Relaxed structures: Fm-3m BaF2(111) on Fm-3m Mg2Si(111)

1 cell of BaF2(111) on 1 of Mg2Si(111), with [1-10] along [10-1]; the film is strained by +2.7% and +2.7% in the plane and −2.2% along its normal. The learned potential PET-MAD placed the film on the substrate, for up to three pairs of terminations. DFT then relaxed up to 6 Å on each side of the interface, with the rest of the substrate held and the rest of the film rigid, and the same atoms of each slab alone.

The strained slab of Fm-3m BaF2(111) alone (6 Ba and 12 F atoms), relaxed in r2SCAN+rVV10:
18
Lattice="4.4702 0 0 -2.2351 3.8713 0 0 0 32" pbc="T T F"
F 2.242 1.295 6.565
Ba 0.005 0.006 7.305
F 0.008 2.586 8.153
F 0.005 0.01 9.915
Ba 0.001 2.588 10.771
F 2.24 1.3 11.621
F 0.004 2.591 13.424
Ba 2.24 1.301 14.261
F 0.004 0.01 15.097
F 2.239 1.301 16.899
Ba 0.004 0.01 17.736
F 0.005 2.591 18.572
F 0.004 0.01 20.375
Ba -0.002 2.591 21.226
F 2.24 1.303 22.081
F 0.004 2.588 23.846
Ba 2.236 1.295 24.693
F 0.006 0.009 25.435
